Relaxed structures from a DFT study of an O vacancy holding one H in amorphous In-Ga-Zn oxide (In:Ga:Zn = 3:1:1)

They can include metastable forms and reference structures, such as a clean host or a free molecule. Learned potentials proposed many of the starting structures, and made any amorphous part.

A periodic cell (Ga14HIn42O97Zn14, charge +1), relaxed in r2SCAN:
168
Lattice="13.0672 0 0 0 13.0672 0 0 0 13.0672" pbc="T T T"
O 4.191 11.134 0.047
O 3.628 5.382 0.127
Ga 5.416 1.995 0.218
Ga 0.043 8.63 0.305
O 6.542 9.388 0.404
O 0.298 10.396 0.449
Ga 12.536 3.794 0.468
O 6.941 2.863 0.782
O 1.199 3.055 0.832
O 6.636 6.493 0.906
O 11.91 1.977 1.007
In 2.499 7.114 1.039
O 9.287 1.071 1.211
In 7.974 8.131 1.271
In 4.657 9.505 1.318
O 2.453 0.238 1.435
Zn 4.213 12.428 1.418
O 5.511 0.733 1.534
O 9.211 4.239 1.484
In 9.711 11.259 1.493
In 2.867 4.013 1.602
In 7.226 4.72 1.658
In 0.372 12.216 1.664
O 11.914 4.923 1.849
O 0.547 7.868 1.862
In 7.458 0.878 2.154
Ga 10.86 1.105 2.24
O 9.552 9.294 2.166
O 11.326 12.369 2.158
O 7.909 11.821 2.435
O 2.111 5.696 2.547
O 3.164 8.531 2.556
Ga 10.145 5.213 2.728
O 8.705 6.689 2.797
O 4.901 11.086 2.806
O 6.711 8.774 3.026
Zn 1.268 9.279 3.043
O 3.664 2.861 3.1
In 0.102 6.189 3.113
Ga 6.72 10.608 3.158
In 2.456 1.205 3.333
O 0.976 11.082 3.303
O 0.446 0.713 3.354
O 6.479 4.759 3.535
O 10.85 1.893 3.872
O 11.17 6.505 3.93
In 9.804 8.172 3.955
O 7.638 1.528 4.07
In 6.843 6.822 4.174
O 9.531 4.404 4.349
In 12.788 2.394 4.475
O 0.887 7.837 4.459
O 0.093 4.576 4.576
In 3.034 7.772 4.663
Zn 0.288 12.183 4.682
O 3.603 0.304 4.785
Zn 4.45 2.939 4.804
In 7.622 3.587 4.902
O 4.904 7.006 4.901
O 6.513 11.174 4.95
In 4.308 11.415 4.911
O 11.166 9.392 4.963
Zn 7.279 13.038 5.127
O 1.615 2.271 5.367
O 3.198 9.737 5.369
O 8.139 8.047 5.483
In 11.109 5.021 5.563
O 11.775 12.808 5.597
Zn 12.765 8.659 5.733
O 9.089 12.678 5.84
In 10.205 1.395 5.895
O 5.933 2.747 5.915
In 10.489 11.114 5.859
In 1.601 4.57 6.016
O 6.98 5.496 6.037
O 11.632 3.05 6.21
O 3.599 4.058 6.152
Zn 7.208 9.673 6.171
O 2.548 6.516 6.437
O 1.147 12.01 6.481
In 4.842 5.772 6.571
In 2.445 0.698 6.664
O 8.445 2.563 6.733
H 12.463 5.984 6.702
O 6.679 0.082 7.046
O 8.824 10.319 7.129
O 3.728 11.955 7.075
In 2.38 10.355 7.194
Ga 6.672 1.916 7.344
O 9.883 5.614 7.253
O 0.738 9.034 7.329
In 7.923 6.738 7.378
O 5.897 10.045 7.531
Zn 8.369 12.186 7.646
O 11.363 10.979 7.743
In 12.508 12.701 7.697
O 10.97 1.099 7.939
Zn 8.981 4.034 7.862
Zn 5.447 11.893 7.921
O 3.674 1.803 8.012
Zn 12.303 2.606 8.001
Zn 1.794 7.35 8.013
O 0.77 1.264 8.109
Ga 3.375 3.63 8.137
O 1.584 4.136 8.108
O 5.706 7.209 8.096
O 11.179 8.29 8.098
O 4.786 4.743 8.421
In 11.648 6.252 8.422
Ga 9.643 9.288 8.442
O 3.17 8.766 8.572
Ga 5.055 8.867 8.618
O 8.492 7.94 8.947
In 12.545 9.728 8.884
O 7.514 5.268 9.113
O 6.38 2.082 9.158
O 12.024 4.086 9.269
O 0.484 6.728 9.355
O 8.619 12.789 9.397
Zn 9.845 1.272 9.525
O 9.467 3.176 9.479
O 0.341 11.799 9.54
Ga 5.593 5.956 9.607
O 5.22 12.49 9.74
Zn 1.211 0.531 9.855
In 4.304 1.422 9.945
O 9.904 10.143 10.058
In 0.885 3.893 10.165
O 3.035 3.382 10.308
In 7.399 3.493 10.424
O 10.746 6.149 10.392
O 5.101 9.563 10.394
Ga 10.541 4.237 10.611
O 3.939 6.445 10.621
In 7.02 0.211 10.7
In 8.56 6.589 10.688
O 10.704 0.14 10.891
O 6.542 7.239 10.857
O 12.527 9.322 10.898
O 2.343 10.267 10.903
Ga 9.504 11.757 10.933
O 2.797 0.281 11.005
In 3.04 8.332 10.952
O 0.553 1.976 11.076
In 4.023 11.448 11.117
O 5.678 4.577 11.251
In 12.77 6.731 11.318
O 8.211 1.801 11.446
In 6.961 9.445 11.452
In 0.552 11.092 11.544
O 7.696 11.431 11.482
O 8.79 4.665 11.611
O 5.462 1.212 11.663
Ga 3.88 4.29 11.659
In 10.549 9.136 11.813
O 0.224 4.827 11.981
In 11.897 1.187 12.12
O 11.07 3.238 12.094
O 8.698 8.214 12.147
O 1.372 7.697 12.309
In 5.326 6.604 12.429
O 10.248 11.032 12.596
In 1.982 1.407 12.729
O 0.378 12.91 12.697
O 11.627 7.693 12.839
O 3.975 8.132 12.939
O 3.765 2.796 13.005
In 9.113 2.839 13.017

A periodic cell (Ga14HIn42O97Zn14, charge +1), relaxed in HSE06:
168
Lattice="13.0672 0 0 0 13.0672 0 0 0 13.0672" pbc="T T T"
O 4.21 11.128 0.041
O 3.621 5.363 0.109
Ga 5.444 1.993 0.21
Ga 0.049 8.625 0.283
O 6.543 9.385 0.432
O 0.291 10.39 0.433
Ga 12.533 3.79 0.462
O 6.931 2.894 0.79
O 1.205 3.053 0.792
O 6.635 6.486 0.885
O 11.924 1.974 1.003
In 2.491 7.105 1.032
O 9.284 1.134 1.23
In 7.963 8.117 1.287
In 4.648 9.503 1.313
O 2.465 0.236 1.434
Zn 4.23 12.424 1.412
O 5.56 0.706 1.49
O 9.204 4.284 1.458
In 9.729 11.219 1.52
In 2.854 4.002 1.588
In 7.225 4.735 1.668
In 0.36 12.207 1.656
O 0.541 7.855 1.839
O 11.918 4.914 1.851
O 11.316 12.38 2.127
In 7.477 0.857 2.158
Ga 10.864 1.117 2.235
O 9.546 9.27 2.185
O 7.929 11.806 2.436
O 2.085 5.68 2.501
O 3.161 8.521 2.548
Ga 10.141 5.214 2.727
O 8.697 6.69 2.815
O 4.91 11.07 2.8
O 6.726 8.765 3.047
Zn 1.274 9.271 3.014
O 3.637 2.867 3.098
In 0.098 6.183 3.103
Ga 6.727 10.597 3.153
In 2.462 1.196 3.326
O 0.926 11.067 3.282
O 0.46 0.72 3.352
O 6.502 4.768 3.544
O 10.886 1.868 3.884
O 11.169 6.495 3.929
In 9.794 8.158 3.97
O 7.629 1.516 4.06
In 6.839 6.821 4.199
O 9.538 4.388 4.34
O 0.9 7.833 4.437
In 12.81 2.4 4.483
O 0.109 4.581 4.59
In 3.037 7.788 4.667
Zn 0.297 12.193 4.675
O 3.58 0.273 4.766
Zn 4.441 2.985 4.801
In 7.628 3.575 4.892
O 4.89 6.994 4.9
O 6.51 11.171 4.941
In 4.321 11.415 4.903
O 11.142 9.381 4.984
Zn 7.304 13.03 5.139
O 1.625 2.268 5.372
O 3.204 9.749 5.353
O 8.137 8.037 5.496
In 11.107 5.007 5.556
O 11.777 12.777 5.609
Zn 12.771 8.652 5.707
In 10.234 1.372 5.897
O 5.937 2.743 5.895
In 10.498 11.098 5.898
O 9.11 12.67 5.855
In 1.598 4.594 6.037
O 6.963 5.501 6.046
O 11.637 3.043 6.201
O 3.592 4.085 6.158
Zn 7.214 9.676 6.187
O 2.534 6.534 6.436
O 1.162 12.021 6.475
In 4.835 5.793 6.585
In 2.451 0.7 6.654
O 8.455 2.555 6.71
H 12.446 5.982 6.703
O 6.691 0.087 7.051
O 3.734 11.96 7.056
O 9.886 5.595 7.244
O 8.832 10.318 7.15
In 2.386 10.368 7.169
Ga 6.68 1.922 7.327
O 0.732 9.066 7.311
In 7.923 6.71 7.387
O 5.908 10.054 7.551
Zn 8.375 12.19 7.661
In 12.529 12.696 7.696
O 11.375 10.992 7.77
O 10.989 1.09 7.937
Zn 9.009 4.003 7.858
Zn 5.441 11.903 7.922
O 3.656 1.813 8.017
Zn 12.317 2.603 7.993
Zn 1.795 7.39 8.015
O 0.779 1.253 8.105
Ga 3.37 3.64 8.14
O 1.581 4.139 8.118
O 5.7 7.226 8.1
O 11.166 8.298 8.117
O 4.755 4.777 8.426
In 11.63 6.262 8.421
O 3.171 8.818 8.55
Ga 9.626 9.276 8.464
Ga 5.053 8.882 8.629
O 8.501 7.905 8.94
In 12.545 9.716 8.876
O 6.378 2.103 9.135
O 7.497 5.269 9.12
O 12.035 4.076 9.275
O 0.446 6.785 9.338
O 8.611 12.795 9.416
Zn 9.863 1.254 9.526
O 9.472 3.162 9.484
O 0.358 11.803 9.544
Ga 5.583 5.979 9.609
O 5.216 12.5 9.75
Zn 1.216 0.524 9.857
In 4.308 1.419 9.93
O 9.857 10.138 10.077
In 0.88 3.86 10.176
O 3.025 3.382 10.322
In 7.393 3.501 10.411
O 10.742 6.135 10.382
O 5.111 9.574 10.409
Ga 10.541 4.231 10.61
O 3.957 6.517 10.606
In 7.019 0.225 10.706
In 8.552 6.587 10.695
O 10.673 0.143 10.94
O 6.549 7.242 10.873
O 12.507 9.368 10.887
O 2.358 10.276 10.933
O 2.811 0.292 11.011
In 3.061 8.359 10.98
Ga 9.48 11.752 10.959
O 0.546 1.957 11.082
In 4.029 11.457 11.121
O 5.66 4.584 11.242
In 12.778 6.717 11.301
O 8.176 1.829 11.461
In 6.956 9.449 11.487
In 0.555 11.091 11.537
O 7.667 11.441 11.483
O 5.468 1.253 11.636
O 8.787 4.666 11.59
Ga 3.895 4.226 11.69
In 10.54 9.137 11.807
O 0.213 4.821 11.961
In 11.897 1.184 12.13
O 11.06 3.234 12.101
O 8.695 8.213 12.154
O 1.375 7.694 12.296
In 5.316 6.586 12.417
O 10.203 11.004 12.616
In 1.98 1.387 12.732
O 0.379 12.902 12.701
O 11.641 7.697 12.793
O 3.777 2.772 13.025
In 9.094 2.865 13.013
O 3.978 8.112 12.961

A periodic cell (Ga14HIn42O97Zn14, charge +1), relaxed in r2SCAN:
168
Lattice="13.0672 0 0 0 13.0672 0 0 0 13.0672" pbc="T T T"
O 4.251 11.188 0.001
Ga 5.385 2.04 0.208
O 3.692 5.439 0.175
O 6.345 9.067 0.201
Ga 12.986 8.554 0.365
Ga 12.526 3.754 0.543
O 0.242 10.319 0.485
O 6.962 2.833 0.737
O 1.198 3.009 0.878
O 6.649 6.447 0.861
O 11.908 1.936 1.056
In 2.439 7.105 1.057
O 9.283 1.056 1.205
In 7.94 8.108 1.23
In 4.557 9.531 1.25
Zn 4.237 12.454 1.389
O 2.442 0.186 1.466
O 9.19 4.233 1.481
In 9.684 11.267 1.473
O 5.453 0.816 1.575
In 2.875 4.033 1.566
In 7.191 4.686 1.626
In 0.324 12.164 1.695
O 11.885 4.878 1.908
O 0.451 7.861 1.935
In 7.432 0.895 2.121
O 9.506 9.293 2.124
O 11.289 12.351 2.207
Ga 10.826 1.09 2.28
O 7.841 11.818 2.334
O 3.109 8.548 2.539
O 2.063 5.678 2.554
Ga 10.112 5.198 2.744
O 8.677 6.695 2.795
O 4.857 11.095 2.772
O 6.667 8.798 2.928
In 0.062 6.178 3.143
Zn 1.193 9.272 3.072
Ga 6.674 10.621 3.119
O 3.584 2.922 3.152
In 2.432 1.23 3.299
O 0.94 11.078 3.344
O 0.439 0.724 3.401
O 6.463 4.744 3.511
O 10.821 1.889 3.901
O 11.134 6.514 3.94
In 9.781 8.186 3.931
O 7.62 1.537 4.042
In 6.827 6.818 4.128
O 9.52 4.389 4.358
In 12.75 2.392 4.52
O 0.887 7.833 4.505
O 0.044 4.6 4.624
In 3.044 7.833 4.633
Zn 0.284 12.203 4.716
O 3.597 0.395 4.789
Zn 4.444 2.863 4.825
In 7.605 3.595 4.894
O 4.899 7.035 4.869
O 6.502 11.213 4.898
In 4.306 11.488 4.893
O 11.141 9.403 4.958
Zn 7.28 13.061 5.115
O 3.194 9.803 5.334
O 1.569 2.338 5.447
O 8.097 8.083 5.43
In 11.077 5.037 5.598
O 11.776 12.834 5.629
Zn 12.719 8.634 5.749
O 9.083 12.685 5.832
In 10.178 1.409 5.929
O 5.931 2.727 5.922
In 1.673 4.575 5.886
In 10.495 11.132 5.865
O 6.947 5.516 6.005
Zn 7.205 9.711 6.124
O 11.6 3.048 6.248
O 3.622 4.032 6.204
O 2.58 6.513 6.395
O 1.145 12.064 6.515
In 4.847 5.804 6.552
In 2.428 0.745 6.686
O 8.434 2.578 6.737
O 6.69 0.08 7.037
O 8.819 10.328 7.116
O 3.743 12.029 7.053
O 9.755 5.672 7.191
In 2.407 10.418 7.172
In 7.874 6.799 7.343
O 0.741 9.103 7.306
Ga 6.692 1.909 7.35
O 5.874 10.07 7.447
Zn 8.374 12.192 7.65
In 12.496 12.737 7.731
O 11.336 11.023 7.773
Zn 8.904 4.087 7.865
Zn 1.839 7.494 7.884
Zn 5.456 11.901 7.923
O 10.935 1.091 7.968
O 3.608 1.84 8.089
Zn 12.232 2.609 8.057
O 1.621 4.321 8.14
O 5.724 7.222 8.091
O 11.2 8.353 8.117
O 0.763 1.302 8.177
Ga 3.447 3.66 8.186
In 11.639 6.284 8.183
O 4.803 4.808 8.421
Ga 9.643 9.32 8.443
H 1.562 5.235 8.495
O 3.217 8.841 8.493
Ga 5.089 8.894 8.589
O 8.499 7.96 8.939
In 12.568 9.787 8.882
O 7.548 5.261 9.083
O 6.378 2.08 9.156
O 9.529 3.204 9.431
O 12.175 3.975 9.417
O 8.604 12.776 9.413
Zn 9.813 1.288 9.568
Ga 5.667 5.943 9.642
O 1.099 6.885 9.623
O 0.348 11.774 9.574
O 5.217 12.486 9.745
Zn 1.235 0.477 9.882
In 4.304 1.394 9.991
O 9.825 10.155 10.08
O 3.019 3.469 10.322
O 10.839 6.131 10.253
O 5.255 9.634 10.301
In 7.434 3.487 10.415
In 0.896 3.752 10.447
Ga 10.606 4.214 10.598
In 7.016 0.199 10.72
O 3.984 6.379 10.699
In 8.605 6.584 10.65
O 6.576 7.214 10.822
In 2.657 8.067 10.825
O 10.727 0.138 10.882
O 12.515 9.284 10.877
O 2.325 10.131 10.893
O 2.814 0.218 11.025
Ga 9.514 11.782 10.957
In 4.027 11.299 11.051
O 0.584 1.849 11.193
O 5.737 4.535 11.179
In 12.719 6.695 11.259
O 8.275 1.795 11.4
In 7.059 9.469 11.35
Ga 3.934 4.485 11.609
O 8.877 4.679 11.57
In 0.579 11.016 11.59
O 7.728 11.47 11.588
O 5.488 1.225 11.676
In 10.552 9.152 11.8
O 11.094 3.19 12.108
O 0.192 4.836 12.103
O 8.705 8.223 12.119
In 11.886 1.115 12.192
O 1.221 7.603 12.404
In 5.323 6.914 12.461
O 10.299 11.05 12.598
O 0.374 12.827 12.746
In 2.014 1.341 12.783
O 11.534 7.638 12.806
O 3.748 8.208 12.866
O 3.743 2.827 12.981
In 9.137 2.838 13.006

A periodic cell (Ga14HIn42O97Zn14, charge +1), relaxed in HSE06:
168
Lattice="13.0672 0 0 0 13.0672 0 0 0 13.0672" pbc="T T T"
Ga 5.397 2.057 0.18
O 3.68 5.423 0.163
O 6.363 9.117 0.269
Ga 12.98 8.546 0.356
Ga 12.508 3.756 0.542
O 0.229 10.31 0.474
O 6.94 2.879 0.738
O 1.19 3.011 0.827
O 6.639 6.456 0.867
O 11.914 1.935 1.06
In 2.432 7.096 1.056
O 9.274 1.125 1.226
In 4.53 9.537 1.229
In 7.93 8.102 1.265
Zn 4.248 12.451 1.378
O 2.458 0.2 1.465
O 5.5 0.789 1.498
In 2.853 4.017 1.536
O 9.177 4.281 1.457
In 9.701 11.222 1.509
In 7.185 4.704 1.643
In 0.311 12.159 1.687
O 11.877 4.872 1.914
O 0.435 7.848 1.924
In 7.44 0.877 2.114
O 9.516 9.264 2.152
O 11.278 12.364 2.176
Ga 10.822 1.103 2.279
O 7.864 11.805 2.342
O 2.035 5.658 2.51
O 3.103 8.54 2.527
Ga 10.105 5.199 2.747
O 8.669 6.689 2.824
O 4.872 11.072 2.754
O 6.72 8.786 2.985
O 3.58 2.923 3.123
In 0.054 6.171 3.133
Zn 1.191 9.263 3.05
Ga 6.683 10.608 3.112
In 2.448 1.226 3.299
O 0.896 11.066 3.319
O 0.461 0.735 3.402
O 6.478 4.74 3.528
O 10.857 1.861 3.918
O 11.132 6.502 3.946
O 7.61 1.522 4.023
In 9.774 8.169 3.959
In 6.829 6.815 4.163
O 9.533 4.368 4.351
In 12.775 2.394 4.525
O 0.9 7.829 4.486
O 0.061 4.599 4.621
In 3.048 7.845 4.632
Zn 0.302 12.211 4.708
O 3.563 0.337 4.766
Zn 4.474 2.976 4.782
In 7.624 3.575 4.884
O 4.886 7.026 4.862
O 6.498 11.209 4.888
In 4.319 11.475 4.878
O 11.125 9.386 4.99
Zn 7.311 13.049 5.119
O 3.201 9.808 5.319
O 1.59 2.342 5.442
O 8.104 8.069 5.46
In 11.082 5.019 5.596
O 11.784 12.799 5.637
Zn 12.73 8.612 5.741
O 9.11 12.677 5.846
In 10.213 1.388 5.938
O 5.944 2.723 5.892
In 1.681 4.595 5.877
In 10.509 11.114 5.905
O 6.923 5.525 6.015
Zn 7.218 9.716 6.135
O 11.62 3.039 6.241
O 3.629 4.068 6.188
O 2.574 6.534 6.392
O 1.166 12.066 6.506
In 4.834 5.839 6.569
In 2.445 0.742 6.668
O 8.449 2.57 6.716
O 6.707 0.084 7.037
O 3.75 12.028 7.04
O 8.831 10.33 7.141
In 2.417 10.422 7.149
O 9.739 5.651 7.171
Ga 6.702 1.914 7.327
O 0.742 9.121 7.305
In 7.872 6.773 7.352
O 5.899 10.076 7.469
Zn 8.387 12.2 7.665
In 12.524 12.729 7.72
O 11.352 11.04 7.8
Zn 8.915 4.065 7.872
Zn 1.854 7.519 7.898
Zn 5.458 11.91 7.915
O 10.966 1.082 7.967
Zn 12.272 2.603 8.048
O 3.595 1.858 8.089
O 1.605 4.314 8.084
O 5.723 7.234 8.107
O 0.784 1.274 8.164
Ga 3.425 3.675 8.179
In 11.601 6.313 8.154
O 11.189 8.373 8.157
O 4.755 4.844 8.425
H 1.515 5.208 8.463
O 3.235 8.884 8.47
Ga 9.624 9.313 8.473
Ga 5.101 8.91 8.606
O 8.515 7.919 8.937
In 12.574 9.791 8.882
O 6.38 2.1 9.124
O 7.529 5.253 9.087
O 9.531 3.191 9.44
O 12.192 3.922 9.449
O 8.602 12.79 9.432
Zn 9.841 1.274 9.566
Ga 5.66 5.95 9.645
O 1.112 6.934 9.645
O 0.363 11.767 9.584
O 5.218 12.486 9.749
Zn 1.237 0.468 9.884
In 4.311 1.377 9.959
O 9.777 10.157 10.103
O 10.855 6.115 10.232
O 2.968 3.508 10.317
O 5.278 9.646 10.318
In 7.424 3.49 10.409
In 0.873 3.732 10.504
Ga 10.611 4.207 10.595
In 7.016 0.219 10.722
O 3.98 6.393 10.708
In 8.589 6.586 10.659
O 6.568 7.209 10.843
In 2.648 8.059 10.849
O 10.695 0.144 10.941
O 12.495 9.319 10.874
O 2.338 10.118 10.914
O 2.829 0.23 11.018
In 4.029 11.294 11.042
Ga 9.489 11.785 10.988
O 0.579 1.824 11.208
O 5.718 4.537 11.164
In 12.718 6.699 11.241
O 8.241 1.826 11.421
In 7.045 9.486 11.414
O 8.876 4.689 11.547
O 5.495 1.28 11.629
Ga 3.918 4.484 11.592
In 0.587 11.004 11.59
O 7.699 11.494 11.591
In 10.535 9.155 11.794
O 11.08 3.189 12.121
O 0.161 4.851 12.105
O 8.69 8.226 12.126
In 11.89 1.113 12.211
O 1.22 7.597 12.412
In 5.315 6.871 12.461
O 10.247 11.021 12.623
In 2.02 1.325 12.78
O 11.537 7.646 12.768
O 0.378 12.814 12.752
O 3.766 8.178 12.88
O 3.739 2.815 12.971
In 9.117 2.868 13.005
O 4.223 11.182 13.054

A periodic cell (Ga14HIn42O97Zn14, charge +1), relaxed in r2SCAN:
168
Lattice="13.0672 0 0 0 13.0672 0 0 0 13.0672" pbc="T T T"
O 4.179 11.119 0.024
O 3.611 5.369 0.118
Ga 5.425 1.987 0.212
Ga 0.04 8.623 0.331
O 6.573 9.417 0.37
Ga 12.541 3.783 0.481
O 0.311 10.387 0.463
O 6.936 2.866 0.8
O 1.205 3.041 0.868
O 6.622 6.501 0.906
O 11.904 1.967 1.012
In 2.5 7.112 1.017
O 9.265 1.058 1.205
In 7.969 8.133 1.247
In 4.7 9.504 1.294
O 2.444 0.221 1.438
Zn 4.204 12.418 1.392
O 5.498 0.725 1.524
O 9.216 4.232 1.509
In 9.677 11.278 1.481
In 2.868 4.018 1.628
In 7.236 4.735 1.661
In 0.359 12.209 1.664
O 11.928 4.913 1.853
O 0.553 7.884 1.902
In 7.438 0.901 2.157
Ga 10.839 1.087 2.228
O 9.5 9.321 2.169
O 11.313 12.354 2.159
O 7.89 11.843 2.45
O 3.18 8.55 2.514
O 2.145 5.731 2.563
Ga 10.174 5.209 2.742
O 8.689 6.707 2.795
O 4.884 11.103 2.797
O 6.609 8.778 2.992
O 3.633 2.867 3.146
In 0.114 6.181 3.113
Zn 1.242 9.292 3.078
Ga 6.701 10.618 3.152
O 0.428 0.715 3.343
In 2.437 1.199 3.321
O 0.996 11.1 3.315
O 6.499 4.787 3.544
O 10.789 1.87 3.859
O 11.184 6.538 3.889
In 9.816 8.184 3.933
O 7.507 1.571 4.077
In 6.852 6.855 4.157
In 12.73 2.4 4.419
O 9.597 4.417 4.37
O 0.073 4.564 4.55
In 3.171 7.81 4.52
O 0.929 7.854 4.529
Zn 0.265 12.191 4.68
O 3.633 0.382 4.803
Zn 4.396 2.87 4.871
In 7.678 3.606 4.874
O 11.161 9.428 4.934
O 6.502 11.192 4.941
In 4.304 11.462 4.897
O 4.896 6.876 4.986
Zn 7.261 13.049 5.111
O 3.248 9.728 5.334
O 1.556 2.24 5.387
O 8.124 8.102 5.456
In 11.139 5.094 5.63
O 11.763 12.824 5.594
H 1.394 6.972 5.836
Zn 12.684 8.67 5.802
In 10.462 11.141 5.831
O 9.066 12.711 5.823
In 10.206 1.414 5.915
O 5.904 2.978 6.002
O 7.147 5.518 6.008
In 1.482 4.373 6.075
O 11.648 3.04 6.202
O 3.526 4.104 6.18
Zn 7.206 9.709 6.165
O 2.073 6.508 6.388
In 5.114 5.47 6.522
O 1.141 11.993 6.47
In 2.425 0.685 6.685
O 8.429 2.572 6.721
O 6.634 0.132 7.015
O 3.718 11.945 7.048
In 2.381 10.327 7.15
O 8.815 10.356 7.13
Ga 6.654 1.962 7.338
O 9.814 5.663 7.29
In 7.95 6.834 7.392
O 0.723 9.043 7.366
O 5.885 10.049 7.516
Zn 8.346 12.23 7.627
O 11.364 10.973 7.7
In 12.498 12.698 7.691
O 10.959 1.09 7.946
Zn 8.922 4.071 7.859
Zn 5.439 11.897 7.902
O 3.675 1.813 8
Zn 12.287 2.596 8.009
O 0.767 1.242 8.119
O 5.741 7.182 8.051
Zn 1.747 7.387 8.15
O 11.186 8.299 8.091
Ga 3.354 3.638 8.199
O 1.564 4.1 8.167
O 4.802 4.716 8.445
In 11.681 6.223 8.35
Ga 9.661 9.329 8.437
O 3.18 8.728 8.507
Ga 5.062 8.833 8.576
In 12.516 9.765 8.914
O 8.471 8.028 8.991
O 7.497 5.285 9.117
O 6.371 2.092 9.159
O 12.017 4.03 9.306
O 0.493 6.622 9.408
O 8.609 12.809 9.38
Zn 9.829 1.294 9.524
O 9.433 3.189 9.466
Ga 5.606 5.981 9.592
O 0.291 11.803 9.569
O 5.221 12.486 9.722
Zn 1.194 0.527 9.872
In 4.301 1.406 9.934
O 9.999 10.185 10.042
In 0.867 3.91 10.21
O 3.042 3.37 10.316
In 7.39 3.503 10.431
O 10.755 6.143 10.362
O 5.091 9.542 10.358
Ga 10.533 4.23 10.6
O 3.956 6.468 10.586
In 7.019 0.212 10.694
In 8.585 6.594 10.679
O 10.678 0.168 10.894
O 6.556 7.233 10.86
O 12.547 9.289 10.918
O 2.342 10.255 10.858
Ga 9.511 11.768 10.921
O 2.793 0.265 11.001
In 3.061 8.334 10.963
O 0.565 1.977 11.105
In 4.026 11.437 11.092
O 5.671 4.571 11.281
In 12.731 6.727 11.341
In 6.965 9.424 11.406
O 7.701 11.412 11.434
O 8.187 1.81 11.459
O 8.79 4.671 11.616
In 0.568 11.075 11.558
O 5.449 1.195 11.661
Ga 3.888 4.236 11.689
In 10.558 9.151 11.82
O 0.216 4.831 12.03
In 11.895 1.187 12.119
O 11.059 3.23 12.094
O 8.714 8.217 12.135
O 1.365 7.695 12.328
In 5.327 6.572 12.412
O 10.242 11.048 12.594
In 1.979 1.395 12.74
O 0.37 12.899 12.699
O 11.613 7.7 12.875
O 3.996 8.119 12.934
O 3.764 2.779 13.029
In 9.113 2.845 13.019
